Relaxed point defects in LiInZn2Te4 (I-42m)

Each is one defect in a periodic cell, named by the atoms that it adds and removes. Nearby atoms may have rearranged, and its site needn't be the most stable one. Unless it was free, the lattice is the bulk crystal's, which may come from another functional.

Li in place of one Te atom (In6Li7Te23Zn12, charge +3), relaxed in r2SCAN+rVV10:
48
Lattice="3.1065 -9.3195 -6.245 3.1065 9.3195 -6.245 9.3195 -3.1065 6.245" pbc="T T T"
Zn 6.148 -3.114 -9.51
Zn 5.692 3.529 -8.964
Zn 9.698 -0.583 -8.905
Te 4.502 -4.583 -8.01
Te 4.615 1.475 -7.94
Te 7.711 -1.751 -7.827
In 6.594 -5.828 -6.838
In 6.272 0.04 -6.205
Li 9.272 -3.219 -6.144
In 12.469 -0.138 -6.093
In 6.085 6.291 -6.135
Te 14.027 -4.552 -4.655
Te 4.58 -1.57 -4.683
Te 10.755 -1.649 -4.56
Te 7.903 1.613 -4.637
Te 4.576 4.55 -4.633
Te 7.66 -4.78 -4.519
Zn 12.339 -3.203 -3.157
Zn 3.052 0.004 -3.226
Zn 6.308 3.117 -3.215
Li 5.994 -6.429 -3.099
Zn 9.404 -6.365 -3.124
Zn 6.11 -2.989 -3.147
Zn 9.314 0.012 -3.085
Zn 12.338 3.159 -3.108
Zn 9.322 6.172 -3.092
Te 4.77 1.442 -1.789
Te 10.913 -10.89 -1.655
Te 1.52 -1.478 -1.669
Te 7.69 -1.523 -1.675
Te 7.754 -7.834 -1.588
Te 10.859 -4.768 -1.65
Te 4.627 -4.627 -1.606
Te 10.933 1.5 -1.644
Te 7.684 4.71 -1.632
Li 12.436 -0.064 -0.082
Li 6.226 0.02 -0.052
Li 6.231 -6.185 -0.014
Li 12.441 -6.2 -0.04
In 9.28 -3.122 -0.028
In 9.347 3.124 -0.044
Te 10.857 -7.618 1.594
Te 7.685 -4.687 1.631
Te 4.77 -1.523 1.596
Te 10.903 -1.514 1.562
Te 7.741 1.484 1.556
Zn 9.286 -0.065 3.007
Li 9.286 -3.123 6.15

Li in place of one Te atom (In6Li7Te23Zn12, charge -1), relaxed in r2SCAN+rVV10:
48
Lattice="3.1065 -9.3195 -6.245 3.1065 9.3195 -6.245 9.3195 -3.1065 6.245" pbc="T T T"
Zn 6.251 -3.05 -9.327
Zn 9.01 0.405 -9.116
Zn 7.326 2.177 -9.068
Te 4.824 1.631 -7.97
Te 4.695 -4.514 -7.835
Te 7.853 -1.618 -7.778
Li 3.261 3.165 -6.337
In 6.158 -0.059 -6.19
Li 9.281 -3.216 -6.132
In 5.61 -6.667 -5.958
Li 3.576 -8.828 -5.909
Te 7.625 -4.798 -4.663
Te 14.139 -4.492 -4.675
Te 10.853 -1.558 -4.591
Te 7.816 1.626 -4.626
Te 4.67 4.68 -4.582
Te 4.598 -1.618 -4.512
Zn 9.294 -6.07 -3.104
Zn 6.319 -3.148 -3.109
Zn 12.504 -3.017 -3.108
Zn 3.265 0.148 -3.064
Zn 9.347 0.071 -3.129
Zn 6.253 3.13 -3.089
Te 10.976 1.629 -1.653
Te 4.766 -4.667 -1.599
Te 10.971 -4.623 -1.635
Te 7.756 -1.444 -1.631
Te 7.819 4.785 -1.627
Te 11.023 -10.768 -1.538
Te 7.856 -7.627 -1.512
Te 1.586 -1.348 -1.544
Te 4.702 1.693 -1.544
Li 11.164 5.045 -1.481
Li 12.377 -6.236 0.038
In 9.418 -2.973 0.016
Li 6.179 0.063 -0.017
Li 6.304 -6.092 0.093
In 3.2 -3.046 0.068
In 9.321 3.104 0.082
In 9.421 -9.153 0.182
Te 11.03 -1.389 1.646
Te 7.783 -4.498 1.747
Te 7.718 1.552 1.693
Te 4.531 -1.217 1.764
Te 11.108 -7.783 1.86
Zn 9.514 -6.144 3.072
Zn 6.153 -2.778 3.15
Zn 9.458 0.162 3.158

Li in place of one Te atom (In6Li7Te23Zn12, charge -3), relaxed in r2SCAN+rVV10:
48
Lattice="3.1065 -9.3195 -6.245 3.1065 9.3195 -6.245 9.3195 -3.1065 6.245" pbc="T T T"
Li 6.858 0.572 -9.508
Zn 6.16 -3.126 -9.285
Te 7.866 -1.528 -7.962
Te 4.728 1.608 -7.964
Te 4.756 -4.688 -7.815
Li 3.229 3.162 -6.287
Li 9.09 -3.303 -6.206
In 6.217 -0.068 -6.241
In 5.179 -7.238 -5.365
Te 7.409 -5.003 -4.759
Te 14.123 -4.497 -4.666
Te 10.838 -1.605 -4.702
Te 7.841 1.608 -4.668
Te 4.604 -1.629 -4.616
Te 4.694 4.722 -4.61
Zn 6.315 -8.94 -3.592
Zn 3.514 -6.171 -3.525
Zn 9.201 -6.128 -3.221
Zn 6.271 -3.239 -3.199
Zn 9.366 0.01 -3.198
Zn 12.439 -3.052 -3.148
Zn 3.277 0.123 -3.099
Zn 6.175 3.029 -3.113
Te 7.748 -1.518 -1.751
Te 11.012 -10.825 -1.667
Te 7.785 -7.723 -1.653
Te 10.896 -4.674 -1.743
Te 1.589 -1.411 -1.662
Te 10.957 1.561 -1.683
Te 7.749 4.743 -1.684
Te 4.687 -4.653 -1.62
Te 4.593 1.71 -1.57
Li 12.453 -6.235 -0.151
Li 6.219 0.106 -0.184
Li 6.258 -6.183 -0.077
Li 0.162 0.176 -0.1
In 9.42 -9.213 0.008
In 3.225 -2.972 0.03
In 9.372 -3.037 -0.042
In 9.363 3.184 -0.037
Te 7.764 -4.666 1.6
Te 4.914 -1.451 1.645
Te 10.969 -1.449 1.594
Te 7.758 1.586 1.58
Te 10.96 -7.599 1.684
Zn 9.386 -6.11 3.122
Zn 6.309 -3.059 3.143
Zn 9.433 0.187 3.126

Li in place of one Te atom (In6Li7Te23Zn12, charge +2, atomic moments summing to 0.5 μB), relaxed in r2SCAN+rVV10:
48
Lattice="3.1065 -9.3195 -6.245 3.1065 9.3195 -6.245 9.3195 -3.1065 6.245" pbc="T T T"
Zn 6.163 -3.154 -9.461
Zn 9.713 -0.509 -8.971
Zn 5.729 3.502 -8.993
Te 4.579 -4.622 -7.955
Te 7.724 -1.667 -7.887
Te 4.583 1.499 -7.927
In 6.023 -6.395 -6.357
Li 9.304 3.095 -6.252
Li 3.203 -9.221 -6.226
Li 9.245 -3.194 -6.25
In 6.247 0.034 -6.202
In 6.115 6.279 -6.153
In 12.466 -0.121 -6.136
Te 14.062 -4.568 -4.654
Te 4.587 -1.61 -4.686
Te 7.693 -4.74 -4.634
Te 10.748 -1.647 -4.606
Te 7.84 1.617 -4.596
Te 4.588 4.563 -4.637
Li 6.025 -6.406 -3.264
Zn 9.366 -6.251 -3.189
Zn 12.357 -3.189 -3.194
Zn 6.196 -3.047 -3.197
Zn 3.126 0.005 -3.196
Zn 9.316 0.009 -3.106
Zn 6.237 3.134 -3.136
Zn 12.367 3.175 -3.1
Zn 9.381 6.176 -3.095
Te 10.882 -4.743 -1.667
Te 7.703 -1.527 -1.68
Te 4.707 1.503 -1.721
Te 10.933 1.51 -1.655
Te 7.722 4.731 -1.651
Te 10.96 -10.89 -1.642
Te 7.77 -7.786 -1.617
Te 4.654 -4.645 -1.631
Te 1.531 -1.459 -1.648
Li 12.445 -6.224 -0.092
Li 12.405 -0.051 -0.05
Li 6.219 0.038 -0.104
In 9.314 -3.104 -0.034
In 9.341 3.129 -0.033
Te 10.865 -7.622 1.588
Te 7.708 -4.701 1.606
Te 4.81 -1.533 1.583
Te 10.899 -1.522 1.604
Te 7.717 1.501 1.552
Zn 9.308 0.021 3.038

Li in place of one Te atom (In6Li7Te23Zn12, charge -2, atomic moments summing to 0.5 μB), loosely relaxed in r2SCAN+rVV10:
48
Lattice="3.1065 -9.3195 -6.245 3.1065 9.3195 -6.245 9.3195 -3.1065 6.245" pbc="T T T"
Li 6.869 0.598 -9.525
Zn 6.157 -3.149 -9.262
Te 7.891 -1.498 -8.006
Te 4.756 1.655 -8.019
Te 4.76 -4.71 -7.771
Li 3.298 -9.126 -6.32
In 6.242 -0.022 -6.263
Li 3.221 3.14 -6.293
Li 9.102 -3.271 -6.236
In 5.328 -7.103 -5.1
Te 7.454 -4.964 -4.716
Te 4.625 -1.608 -4.651
Te 10.813 -1.614 -4.691
Te 14.145 -4.511 -4.649
Te 7.819 1.637 -4.639
Te 4.665 4.681 -4.591
Zn 6.401 -9.07 -3.619
Zn 3.371 -6.061 -3.588
Zn 9.253 -6.135 -3.202
Zn 6.264 -3.186 -3.191
Zn 12.455 -3.047 -3.166
Zn 9.354 0.025 -3.193
Zn 3.284 0.108 -3.107
Zn 6.141 3.025 -3.059
Te 11.001 -10.836 -1.678
Te 7.767 -7.736 -1.693
Te 4.675 -4.668 -1.671
Te 10.913 -4.65 -1.736
Te 7.755 -1.51 -1.741
Te 1.594 -1.435 -1.663
Te 10.953 1.549 -1.669
Te 7.744 4.738 -1.668
Te 4.56 1.678 -1.522
Li 12.463 -6.214 -0.171
Li 6.245 0.112 -0.188
Li 6.24 -6.195 -0.086
In 9.354 -9.274 -0.031
In 3.172 -3.056 0.009
In 9.373 -3.035 -0.031
In 9.372 3.188 -0.026
Te 10.877 -7.577 1.584
Te 7.756 -4.676 1.586
Te 4.92 -1.525 1.559
Te 10.973 -1.46 1.607
Te 7.768 1.581 1.591
Zn 9.347 -6.115 3.137
Zn 6.3 -3.091 3.141
Zn 9.446 0.188 3.13

Zn in place of one Te atom (In6Li6Te23Zn13, charge +2), relaxed in r2SCAN+rVV10:
48
Lattice="3.1065 -9.3195 -6.245 3.1065 9.3195 -6.245 9.3195 -3.1065 6.245" pbc="T T T"
Zn 6.231 -3.029 -9.51
Zn 9.708 -0.473 -8.98
Zn 5.915 3.358 -8.988
Te 4.66 -4.513 -7.985
Te 4.621 1.463 -7.9
Te 7.78 -1.673 -7.84
Li 3.161 3.045 -6.258
Li 3.367 -9.245 -6.151
In 5.962 -6.387 -6.195
Li 9.227 -3.261 -6.183
In 12.3 -0.093 -6.2
In 6.28 0.009 -6.165
Li 9.318 3.045 -6.204
In 6.266 6.157 -6.183
Zn 3.38 -6.398 -5.885
Te 14.076 -4.517 -4.693
Te 7.659 -4.796 -4.613
Te 10.729 -1.665 -4.573
Te 4.625 -1.616 -4.621
Te 4.623 4.596 -4.603
Te 7.799 1.639 -4.522
Zn 9.332 -6.253 -3.189
Zn 12.38 -3.188 -3.182
Zn 6.239 -3.114 -3.175
Zn 3.179 0.018 -3.15
Zn 9.3 0.008 -3.092
Zn 9.401 6.067 -3.127
Zn 6.187 3.148 -3.038
Zn 12.392 3.24 -2.95
Te 10.879 -4.737 -1.678
Te 7.703 -1.529 -1.653
Te 7.728 -7.747 -1.644
Te 4.763 -4.726 -1.631
Te 1.636 -1.494 -1.595
Te 4.647 1.539 -1.587
Te 10.983 1.465 -1.644
Te 7.769 4.717 -1.593
Te 11.028 -10.867 -1.547
Li 12.465 -6.162 -0.084
Li 6.226 0.031 -0.056
In 9.365 -3.066 -0.028
In 9.396 3.093 -0.01
Te 10.936 -7.764 1.581
Te 7.814 -4.747 1.609
Te 4.859 -1.567 1.637
Te 7.745 1.503 1.585
Te 10.944 -1.511 1.653
Zn 9.37 0.077 3.074

Zn in place of one Te atom (In6Li6Te23Zn13, charge +4), relaxed in r2SCAN+rVV10:
48
Lattice="3.1065 -9.3195 -6.245 3.1065 9.3195 -6.245 9.3195 -3.1065 6.245" pbc="T T T"
Zn 6.441 -2.867 -9.595
Zn 9.692 -0.516 -8.942
Zn 5.846 3.372 -8.945
Te 4.687 -4.626 -7.976
Te 4.605 1.468 -7.832
Te 7.8 -1.706 -7.723
In 6.699 -5.929 -6.57
Li 3.237 -3.007 -6.218
Li 3.15 3.063 -6.218
Li 9.321 3.056 -6.249
In 6.221 6.127 -6.172
Li 9.298 -3.263 -6.106
In 12.15 -0.091 -6.116
In 6.288 0.05 -6.124
Te 14.036 -4.557 -4.608
Te 4.669 -1.592 -4.567
Te 10.726 -1.723 -4.469
Te 7.911 1.619 -4.548
Te 4.631 4.545 -4.54
Te 7.774 -4.727 -4.406
Zn 9.199 5.966 -3.277
Zn 9.425 -6.347 -3.082
Zn 12.391 -3.199 -3.072
Zn 6.174 -3.065 -3.053
Zn 3.125 -0.035 -3.138
Zn 6.323 3.097 -3.089
Zn 9.295 -0.022 -3.039
Zn 12.301 3.295 -2.908
Te 4.81 1.405 -1.68
Te 10.896 -10.856 -1.576
Te 7.691 -7.761 -1.649
Te 10.933 -4.807 -1.597
Te 4.719 -4.747 -1.613
Te 7.726 -1.551 -1.588
Te 1.607 -1.512 -1.578
Te 11.002 1.44 -1.631
Te 7.757 4.689 -1.547
Zn 12.094 -8.864 -0.417
Li 12.405 6.144 -0.065
In 9.363 -3.137 -0.009
Li 6.288 -0.021 0.025
In 9.427 3.056 -0.007
Te 10.881 -7.757 1.609
Te 7.765 -4.761 1.605
Te 4.778 -1.554 1.615
Te 10.981 -1.577 1.625
Te 7.781 1.483 1.609
Zn 9.354 -0.086 2.936

Zn in place of one Te atom (In6Li6Te23Zn13, charge -4), loosely relaxed in r2SCAN+rVV10:
48
Lattice="3.1065 -9.3195 -6.245 3.1065 9.3195 -6.245 9.3195 -3.1065 6.245" pbc="T T T"
Zn 8.606 -0.544 -10.205
Zn 6.154 2.866 -9.427
Zn 6.168 -3.144 -9.323
Te 4.584 -4.678 -7.942
Te 7.779 -1.709 -7.819
Te 4.461 1.513 -7.752
Li 9.525 -2.962 -6.216
In 6.207 -0.038 -6.248
Li 3.102 3.169 -6.166
In 5.953 -6.452 -6.081
Li 3.496 -8.942 -5.771
Te 7.808 -4.465 -4.861
Te 7.892 1.568 -4.657
Te 14.075 -4.549 -4.585
Te 4.593 -1.621 -4.584
Te 11.045 -1.443 -4.624
Te 4.715 4.706 -4.635
Zn 4.9 -7.581 -4.028
Zn 8.953 -6.203 -3.274
Zn 6.251 -3.201 -3.171
Zn 6.276 3.105 -3.184
Zn 12.316 -3.17 -3.1
Zn 9.406 -0.073 -3.148
Zn 3.144 0.019 -3.076
Te 7.044 -7.72 -2.367
Te 10.766 -4.866 -1.708
Te 7.735 -1.527 -1.653
Te 4.747 1.589 -1.693
Te 4.747 -4.744 -1.631
Te 10.93 1.561 -1.607
Te 7.789 4.688 -1.637
Te 11.019 -10.989 -1.468
Te 1.532 -1.324 -1.44
In 9.267 -8.69 -0.311
Li 6.371 -6.327 -0.165
In 3.317 -3.031 -0.058
Li 12.392 -6.293 0.008
In 9.337 -3.159 -0.023
Li 6.19 0.013 -0.032
In 9.339 3.112 0.092
Te 7.789 -4.808 1.63
Te 10.895 -1.529 1.637
Te 4.869 -1.572 1.734
Te 7.674 1.513 1.672
Te 11.056 -7.62 1.924
Zn 6.417 -3.147 3.204
Zn 9.235 -0.095 3.183
Zn 9.475 -6.11 3.256

Zn in place of one Te atom (In6Li6Te23Zn13, charge +1, atomic moments summing to 0.5 μB), relaxed in r2SCAN+rVV10:
48
Lattice="3.1065 -9.3195 -6.245 3.1065 9.3195 -6.245 9.3195 -3.1065 6.245" pbc="T T T"
Zn 6.151 -3.136 -9.449
Zn 6.014 3.159 -9.15
Zn 9.552 -0.286 -9.118
Te 4.623 -4.637 -7.915
Te 7.703 -1.589 -7.922
Te 4.499 1.536 -7.851
Li 3.154 -9.212 -6.254
In 6.133 -6.386 -6.296
Li 9.235 -3.121 -6.283
In 6.177 0.029 -6.205
In 12.402 -0.022 -6.212
In 6.162 6.246 -6.248
Te 7.738 -4.682 -4.654
Te 14.046 -4.551 -4.652
Te 4.592 -1.639 -4.646
Te 10.765 -1.618 -4.628
Te 7.819 1.615 -4.626
Te 4.6 4.616 -4.64
Zn 4.859 -7.316 -4.088
Zn 9.328 -6.206 -3.205
Zn 12.361 -3.154 -3.173
Zn 6.221 -3.107 -3.176
Zn 3.126 -0.003 -3.18
Zn 6.227 3.141 -3.162
Zn 9.302 0.003 -3.128
Te 10.92 -10.866 -1.653
Te 7.717 -7.698 -1.666
Te 10.896 -4.747 -1.662
Te 7.71 -1.529 -1.672
Te 1.508 -1.449 -1.65
Te 4.737 1.496 -1.727
Te 10.904 1.533 -1.673
Te 7.701 4.759 -1.678
Te 4.681 -4.675 -1.645
Li 12.428 -6.257 -0.05
Li 6.239 0.043 -0.075
In 9.323 3.165 -0.052
Li 6.188 -6.197 -0.023
In 9.325 -3.106 -0.034
Li 12.361 0.033 -0.004
Te 10.927 -7.737 1.644
Te 7.727 -4.706 1.612
Te 4.747 -1.484 1.576
Te 10.902 -1.516 1.622
Te 7.739 1.531 1.577
Zn 9.317 -6.185 3.12
Zn 6.249 -3.106 3.114
Zn 9.32 0.032 3.074

Zn in place of one Te atom (In6Li6Te23Zn13, charge -1, atomic moments summing to 0.5 μB), relaxed in r2SCAN+rVV10:
48
Lattice="3.1065 -9.3195 -6.245 3.1065 9.3195 -6.245 9.3195 -3.1065 6.245" pbc="T T T"
Zn 6.223 -3.055 -9.4
Zn 9.3 -0.081 -9.299
Zn 6.147 3.044 -9.289
Te 4.631 -4.577 -7.992
Te 7.834 -1.691 -7.799
Te 4.528 1.565 -7.802
In 5.659 -6.741 -6.385
In 6.22 -0.024 -6.245
In 12.451 0.013 -6.195
Li 3.082 3.159 -6.195
Li 3.452 -8.958 -6.128
Li 9.206 -3.312 -6.111
Te 7.507 -4.938 -4.736
Te 14.148 -4.458 -4.662
Te 4.597 -1.662 -4.668
Te 10.808 -1.629 -4.615
Te 7.844 1.609 -4.649
Te 4.662 4.682 -4.629
Zn 4.796 -7.654 -4.008
Zn 9.222 -6.222 -3.224
Zn 6.22 -3.225 -3.227
Zn 3.194 0.004 -3.176
Zn 6.255 3.143 -3.161
Zn 12.424 -3.129 -3.132
Zn 9.319 0.002 -3.138
Te 10.863 -4.753 -1.721
Te 7.697 -1.564 -1.73
Te 10.928 1.54 -1.653
Te 4.73 1.56 -1.739
Te 10.998 -10.861 -1.603
Te 7.759 -7.766 -1.624
Te 4.669 -4.687 -1.624
Te 1.549 -1.415 -1.612
Te 7.748 4.76 -1.649
Li 12.399 -6.272 -0.089
In 9.329 -3.101 -0.052
Li 6.214 0.031 -0.116
Li 6.246 -6.197 -0.05
In 3.175 -3.023 0.015
In 9.395 3.206 -0.006
Te 7.727 1.563 1.535
Te 7.739 -4.686 1.634
Te 10.892 -1.516 1.628
Te 10.942 -7.709 1.703
Te 4.783 -1.445 1.668
Zn 9.301 0.092 3.068
Zn 9.355 -6.149 3.154
Zn 6.284 -3.059 3.153

Zn in place of one In atom (In5Li6Te24Zn13, charge -1), relaxed in r2SCAN+rVV10:
48
Lattice="3.1065 -9.3195 -6.245 3.1065 9.3195 -6.245 9.3195 -3.1065 6.245" pbc="T T T"
Zn 6.266 -3.057 -9.311
Zn 9.266 -0.045 -9.318
Zn 6.174 3.057 -9.307
Te 4.619 -4.611 -7.887
Te 7.743 -1.523 -7.784
Te 4.685 1.53 -7.787
Li 9.305 -3.089 -6.278
Li 3.127 3.092 -6.273
In 6.21 -6.223 -6.24
Li 3.126 -3.091 -6.218
Zn 6.213 0.004 -6.249
In 12.411 0.002 -6.225
Li 9.287 3.082 -6.237
In 6.21 6.197 -6.241
Te 4.688 -1.522 -4.706
Te 7.737 1.527 -4.702
Te 4.608 -7.816 -4.591
Te 7.81 -4.612 -4.606
Te 14.028 -4.612 -4.585
Te 10.828 -1.607 -4.586
Te 4.603 4.621 -4.587
Zn 6.164 -3.06 -3.181
Zn 3.16 -0.043 -3.177
Zn 9.269 0.043 -3.18
Zn 6.248 3.055 -3.183
Zn 9.317 -6.205 -3.117
Zn 12.472 -3.054 -3.07
Zn 12.429 3.098 -3.119
Zn 9.311 6.206 -3.121
Te 4.709 -4.692 -1.659
Te 1.529 -1.508 -1.658
Te 7.716 -1.509 -1.66
Te 4.7 1.509 -1.653
Te 10.901 1.502 -1.651
Te 7.71 4.685 -1.655
Te 10.909 -10.913 -1.637
Te 7.718 -7.728 -1.645
Te 10.922 -4.7 -1.638
In 9.311 -3.097 -0.007
Li 0.006 -0.011 -0.007
Li 6.203 -0.011 -0.012
In 9.33 3.12 0.003
Te 7.717 -4.711 1.635
Te 10.92 -1.512 1.642
Te 7.719 1.509 1.636
Te 10.928 -7.736 1.656
Te 4.688 -1.506 1.655
Zn 9.327 0.001 3.123

In in place of one Te atom (In7Li6Te23Zn12, charge +1), relaxed in r2SCAN+rVV10:
48
Lattice="3.1065 -9.3195 -6.245 3.1065 9.3195 -6.245 9.3195 -3.1065 6.245" pbc="T T T"
Zn 6.19 -3.091 -9.494
Zn 9.633 -0.353 -8.92
Zn 5.862 3.418 -8.938
Te 4.606 -4.571 -8.041
Te 4.572 1.484 -7.883
Te 7.767 -1.71 -7.819
In 5.581 -6.816 -6.62
Li 3.391 -9.027 -6.151
In 6.247 -0.002 -6.197
Li 9.108 -3.405 -6.108
In 12.516 -0.136 -6.127
Te 14.118 -4.495 -4.713
Te 4.592 -1.668 -4.706
Te 4.628 4.64 -4.668
Te 7.379 -5.077 -4.62
Te 10.752 -1.681 -4.628
Te 7.851 1.629 -4.641
In 5.235 -7.233 -3.72
Zn 9.303 -6.251 -3.226
Zn 6.203 -3.154 -3.226
Zn 12.381 -3.195 -3.211
Zn 3.185 0.006 -3.238
Zn 9.325 0.009 -3.15
Zn 6.258 3.174 -3.179
Te 4.732 1.547 -1.796
Te 10.868 -4.756 -1.715
Te 7.7 -1.554 -1.749
Te 1.532 -1.39 -1.66
Te 10.941 1.53 -1.691
Te 7.722 4.775 -1.656
Te 11.025 -10.88 -1.646
Te 7.875 -7.77 -1.518
Te 4.681 -4.6 -1.531
Li 6.212 0.045 -0.164
Li 12.422 -6.268 -0.126
In 9.326 -3.089 -0.073
In 9.378 3.179 -0.066
Li 6.255 -6.209 -0.022
Li 12.418 0.004 -0.039
In 3.053 -2.951 0.068
Te 7.713 1.546 1.486
Te 7.726 -4.659 1.613
Te 10.905 -1.507 1.578
Te 4.778 -1.407 1.642
Te 10.939 -7.681 1.666
Zn 9.297 0.09 2.998
Zn 9.309 -6.114 3.14
Zn 6.279 -3.07 3.155

In in place of one Te atom (In7Li6Te23Zn12, charge +3), relaxed in r2SCAN+rVV10:
48
Lattice="3.1065 -9.3195 -6.245 3.1065 9.3195 -6.245 9.3195 -3.1065 6.245" pbc="T T T"
In 6.991 0.774 -9.877
Zn 6.159 -3.154 -9.46
Zn 9.746 -0.461 -9.013
Zn 5.759 3.535 -9.005
Te 4.542 -4.602 -7.948
Te 7.717 -1.619 -7.854
Te 4.611 1.487 -7.873
In 6.564 -5.865 -6.639
Li 3.138 -3.082 -6.274
Li 9.311 -3.155 -6.151
In 12.391 -0.039 -6.217
In 6.19 6.19 -6.225
In 6.243 0.035 -6.045
Te 14.038 -4.547 -4.61
Te 4.572 -1.608 -4.6
Te 10.784 -1.589 -4.577
Te 7.893 1.641 -4.556
Te 4.622 4.584 -4.592
Te 7.75 -4.664 -4.508
Zn 3.058 0.005 -3.157
Zn 9.369 -6.29 -3.146
Zn 12.294 -3.174 -3.148
Zn 6.144 -3.062 -3.102
Zn 9.314 -0.006 -3.051
Zn 6.268 3.117 -3.117
Te 10.89 -10.865 -1.684
Te 7.709 -7.74 -1.654
Te 1.54 -1.533 -1.658
Te 4.747 1.447 -1.693
Te 10.956 1.519 -1.651
Te 10.877 -4.755 -1.63
Te 4.694 -4.736 -1.628
Te 7.69 -1.519 -1.639
Te 7.705 4.768 -1.641
In 9.333 3.132 -0.094
Li 6.22 -6.24 -0.019
In 9.294 -3.116 -0.011
Li 12.415 0.027 0.008
Li 6.285 0.059 0.003
Te 10.876 -7.655 1.564
Te 7.698 -4.716 1.609
Te 4.776 -1.536 1.55
Te 10.931 -1.527 1.59
Te 7.798 1.546 1.605
Zn 9.33 -0.053 3.034
Zn 9.277 -6.171 3.097
Zn 6.244 -3.134 3.098
Li 9.201 -3.197 6.006

In in place of one Li atom (In7Li5Te24Zn12, charge +2), loosely relaxed in r2SCAN+rVV10:
48
Lattice="3.1065 -9.3195 -6.245 3.1065 9.3195 -6.245 9.3195 -3.1065 6.245" pbc="T T T"
Zn 6.291 -3.128 -9.339
Zn 9.363 -0.074 -9.322
Zn 6.13 3.157 -9.328
Te 4.614 -4.568 -7.885
Te 7.803 -1.587 -7.868
Te 4.614 1.594 -7.886
In 6.287 -6.137 -6.323
In 3.107 -9.309 -6.241
Li 9.293 -3.12 -6.249
In 6.204 0.012 -6.217
In 12.351 0.058 -6.165
In 6.262 6.141 -6.162
Te 4.684 -7.733 -4.565
Te 13.952 -4.674 -4.567
Te 7.807 -4.609 -4.583
Te 4.599 -1.597 -4.599
Te 10.788 -1.613 -4.614
Te 7.824 1.605 -4.614
Te 4.593 4.577 -4.603
Zn 3.158 0.069 -3.159
Zn 12.335 3.074 -3.159
Zn 9.29 6.123 -3.154
Zn 9.336 -6.197 -3.126
Zn 6.207 -3.083 -3.123
Zn 12.366 -3.034 -3.081
Zn 9.287 -0.011 -3.128
Zn 6.225 3.085 -3.139
Te 10.862 -10.848 -1.684
Te 7.728 -7.72 -1.668
Te 4.694 -4.7 -1.661
Te 1.564 -1.565 -1.676
Te 10.921 -4.701 -1.644
Te 7.709 -1.508 -1.64
Te 4.737 1.497 -1.629
Te 10.922 1.466 -1.65
Te 7.688 4.706 -1.638
In 9.262 3.036 -0.085
Li 6.197 -6.23 -0.04
Li 12.424 -6.184 -0.007
In 9.314 -3.1 -0.018
Li 6.235 -0.011 0.003
Li 12.423 -0.023 -0.012
Te 10.915 -7.678 1.635
Te 7.707 -4.717 1.604
Te 10.919 -1.515 1.633
Te 4.737 -1.512 1.65
Te 7.724 1.501 1.656
Zn 9.408 0.05 3.077

Zn in place of one Li atom (In16Li15Te64Zn33, charge +1), relaxed in r2SCAN+rVV10:
128
Lattice="12.426 12.426 0 -12.426 12.426 0 0 12.426 12.49" pbc="T T T"
Li 6.214 6.228 0.012
In -3.103 9.317 0.004
Li -6.192 12.441 0
Li 0 12.441 0.001
In 3.103 15.521 0.003
In 9.301 15.545 0.039
Li 0.002 18.63 0.001
In 3.127 21.719 0.04
Te -1.501 4.727 1.631
Te -4.706 7.72 1.64
Te 1.508 7.727 1.647
Te -7.699 10.927 1.63
Te -1.501 10.924 1.633
Te 4.701 10.919 1.633
Te -10.93 13.928 1.609
Te -4.697 13.934 1.648
Te 1.506 13.931 1.649
Te 7.702 13.93 1.645
Te -7.731 17.12 1.643
Te -1.505 17.126 1.633
Te 4.708 17.135 1.625
Te 1.501 20.133 1.647
Te -1.499 23.362 1.605
Te -4.69 20.16 1.66
Zn 3.101 6.218 3.122
Zn -0.005 9.322 3.12
Zn 6.198 9.325 3.123
Zn -3.097 12.424 3.121
Zn 3.107 12.425 3.12
Zn 9.306 12.463 3.131
Zn -6.209 15.522 3.122
Zn -0.003 15.527 3.121
Zn 6.195 15.54 3.131
Zn 12.385 15.543 3.126
Zn -3.093 18.629 3.125
Zn 3.118 18.628 3.131
Zn 9.314 18.649 3.132
Zn 0.032 21.739 3.131
Zn 6.219 21.736 3.131
Zn 3.126 24.821 3.126
Te -1.6 7.818 4.613
Te -4.61 10.829 4.596
Te 1.601 10.824 4.596
Te -7.822 14.027 4.606
Te -1.605 14.031 4.613
Te 4.607 14.024 4.613
Te -10.832 17.03 4.587
Te -4.614 17.039 4.596
Te 1.596 17.038 4.597
Te 7.81 17.04 4.597
Te -7.818 20.239 4.611
Te 4.61 20.242 4.613
Te -1.6 20.251 4.605
Te -4.609 23.256 4.588
Te 1.597 23.264 4.599
Te -1.6 26.452 4.615
Li -3.107 9.332 6.243
Li 3.105 9.333 6.246
In 0.003 12.421 6.226
In 6.212 12.423 6.245
Li -9.32 15.547 6.241
Li -3.105 15.546 6.247
Li 3.111 15.55 6.242
Li 9.316 15.55 6.245
In -6.213 18.631 6.243
In 0.006 18.636 6.242
In 6.213 18.633 6.244
In 12.42 18.63 6.243
Li -3.106 21.761 6.242
Li 3.112 21.762 6.245
In 6.216 24.841 6.245
In -0.001 24.848 6.262
Te -1.59 10.834 7.891
Te -4.6 14.024 7.887
Te 1.602 14.024 7.874
Te -7.811 17.039 7.894
Te -1.592 17.034 7.899
Te 4.616 17.041 7.892
Te -10.827 20.246 7.884
Te -4.61 20.239 7.878
Te 1.6 20.248 7.874
Te 7.817 20.241 7.877
Te -7.818 23.254 7.901
Te -1.601 23.252 7.894
Te 4.614 23.258 7.894
Te -4.607 26.45 7.876
Te 1.605 26.457 7.878
Te -1.595 29.462 7.893
Zn 3.119 12.459 9.361
Zn 0.045 15.547 9.356
Zn 6.229 15.539 9.357
Zn -3.101 18.644 9.366
Zn 9.307 18.625 9.36
Zn 3.112 18.653 9.356
Zn 0.005 21.749 9.37
Zn 6.209 21.737 9.359
Zn 12.396 21.731 9.361
Zn -6.199 21.751 9.368
Zn 3.098 24.849 9.371
Zn 9.308 24.817 9.366
Zn -3.107 24.851 9.372
Zn 6.211 27.947 9.366
Zn 0.003 27.952 9.371
Zn 3.094 31.054 9.367
Te -4.694 17.119 10.846
Te 4.707 20.147 10.848
Te -7.735 20.16 10.83
Te -1.509 20.153 10.841
Te -7.701 26.355 10.843
Te -1.504 26.355 10.842
Te 4.7 26.359 10.841
Te -1.501 32.554 10.845
Te -1.489 13.928 10.877
Te 1.501 17.156 10.856
Te -4.704 23.347 10.858
Te -10.926 23.359 10.884
Te 1.499 23.352 10.857
Te 7.703 23.353 10.86
Te -4.711 29.561 10.863
Te 1.505 29.553 10.857
In 3.126 15.548 12.444
In 9.301 21.718 12.448
Zn 0.003 12.431 12.488
Li -6.213 18.652 12.475
Li -0.002 18.674 12.488
In 3.101 21.742 12.483
Li 6.192 24.864 12.488
In -3.102 27.947 12.484
